Relaxed structures: Fm-3m SrSe(100) on Cmce P(010)

3 cells of SrSe(100) on 4 of P(010), with [011] along [001]; the film is strained by +1.4% and −0.9% in the plane and +0.2% along its normal. The learned potential PET-MAD placed the film on the substrate, for up to three pairs of terminations. DFT then relaxed up to 6 Å on each side of the interface, with the rest of the substrate held and the rest of the film rigid, and the same atoms of each slab alone.

The interface (80 P, 18 Se and 18 Sr atoms), relaxed in r2SCAN+rVV10:
116
Lattice="0 4.4837 0 -13.1486 0 0 0 0 56" pbc="T T F"
P -9.87 0.436 6.939
P -6.582 0.436 6.939
P -3.295 0.436 6.939
P -0.008 0.436 6.939
P -11.513 1.893 6.946
P -8.226 1.893 6.946
P -4.939 1.893 6.946
P -1.651 1.893 6.946
P -11.512 2.674 9.036
P -8.225 2.674 9.036
P -4.938 2.674 9.036
P -1.651 2.674 9.036
P -9.87 4.137 9.031
P -6.583 4.137 9.031
P -3.296 4.137 9.031
P -0.009 4.137 9.031
P -11.505 0.387 12.251
P -8.218 0.387 12.251
P -4.931 0.387 12.251
P -1.644 0.387 12.251
P -9.861 1.855 12.251
P -6.574 1.855 12.251
P -3.287 1.855 12.251
P 0 1.855 12.251
P -9.861 2.629 14.362
P -6.574 2.629 14.362
P -3.287 2.629 14.362
P 0 2.629 14.362
P -11.505 4.097 14.362
P -8.218 4.097 14.362
P -4.931 4.097 14.362
P -1.644 4.097 14.362
P -9.861 0.387 17.581
P -6.574 0.387 17.581
P -3.287 0.387 17.581
P 0 0.387 17.581
P -11.505 1.855 17.581
P -8.218 1.855 17.581
P -4.931 1.855 17.581
P -1.644 1.855 17.581
P -11.505 2.629 19.692
P -8.218 2.629 19.692
P -4.931 2.629 19.692
P -1.644 2.629 19.692
P -9.861 4.097 19.692
P -6.574 4.097 19.692
P -3.287 4.097 19.692
P 0 4.097 19.692
P -11.505 0.387 22.911
P -8.218 0.387 22.911
P -4.931 0.387 22.911
P -1.644 0.387 22.911
P -9.861 1.855 22.911
P -6.574 1.855 22.911
P -3.287 1.855 22.911
P 0 1.855 22.911
P -9.861 2.629 25.022
P -6.574 2.629 25.022
P -3.287 2.629 25.022
P 0 2.629 25.022
P -11.505 4.097 25.022
P -8.218 4.097 25.022
P -4.931 4.097 25.022
P -1.644 4.097 25.022
P -13.137 0.214 28.229
P -3.286 0.213 28.229
P -11.507 1.711 28.233
P -8.212 1.733 28.21
P -4.917 1.709 28.235
P -9.851 0.248 28.252
P -6.573 0.247 28.252
P -1.638 1.685 28.253
P -11.495 2.466 30.362
P -8.212 2.463 30.35
P -4.929 2.467 30.363
P -1.638 2.473 30.369
P -9.857 3.948 30.37
P -6.567 3.948 30.37
P -13.145 3.955 30.364
P -3.279 3.955 30.365
Sr -10.389 0.948 33.467
Sr -6.004 0.948 33.468
Sr -1.622 0.935 33.46
Se -12.581 3.176 33.541
Se -8.196 3.203 33.54
Se -3.812 3.175 33.541
Se -10.388 0.942 36.587
Se -6.005 0.942 36.588
Se -1.622 0.942 36.586
Sr -12.58 3.183 36.609
Sr -8.196 3.187 36.609
Sr -3.812 3.183 36.609
Sr -10.388 0.942 39.717
Sr -6.005 0.942 39.717
Sr -1.622 0.942 39.717
Se -12.579 3.184 39.717
Se -8.196 3.184 39.717
Se -3.813 3.184 39.717
Se -10.388 0.942 42.847
Se -6.005 0.942 42.847
Se -1.622 0.942 42.847
Sr -12.579 3.184 42.847
Sr -8.196 3.184 42.847
Sr -3.813 3.184 42.847
Sr -10.383 0.947 45.98
Sr -6 0.947 45.98
Sr -1.617 0.947 45.98
Se -12.578 3.188 45.955
Se -8.196 3.188 45.955
Se -3.813 3.188 45.955
Sr -12.577 3.187 49.014
Sr -8.194 3.187 49.014
Sr -3.811 3.187 49.014
Se -10.386 0.946 49.095
Se -6.003 0.946 49.095
Se -1.621 0.946 49.095

The strained slab of Fm-3m SrSe(100) alone (18 Se and 18 Sr atoms), relaxed in r2SCAN+rVV10:
36
Lattice="0 4.4837 0 -13.1486 0 0 0 0 28.8" pbc="T T F"
Se -12.578 3.18 6.587
Se -8.195 3.18 6.587
Se -3.812 3.18 6.587
Sr -10.385 0.937 6.668
Sr -6.002 0.937 6.668
Sr -1.619 0.937 6.668
Se -10.388 0.938 9.727
Se -6.005 0.938 9.727
Se -1.623 0.938 9.727
Sr -12.579 3.179 9.702
Sr -8.196 3.179 9.702
Sr -3.813 3.179 9.702
Sr -10.388 0.935 12.834
Sr -6.005 0.935 12.834
Sr -1.622 0.935 12.834
Se -12.579 3.177 12.834
Se -8.196 3.177 12.834
Se -3.813 3.177 12.834
Se -10.388 0.935 15.965
Se -6.005 0.935 15.965
Se -1.622 0.935 15.965
Sr -12.579 3.177 15.965
Sr -8.196 3.177 15.965
Sr -3.813 3.177 15.965
Sr -10.383 0.94 19.098
Sr -6 0.94 19.098
Sr -1.617 0.94 19.098
Se -12.578 3.18 19.072
Se -8.196 3.18 19.072
Se -3.813 3.18 19.072
Sr -12.577 3.18 22.131
Sr -8.194 3.18 22.131
Sr -3.811 3.18 22.131
Se -10.386 0.938 22.213
Se -6.003 0.938 22.213
Se -1.621 0.938 22.213
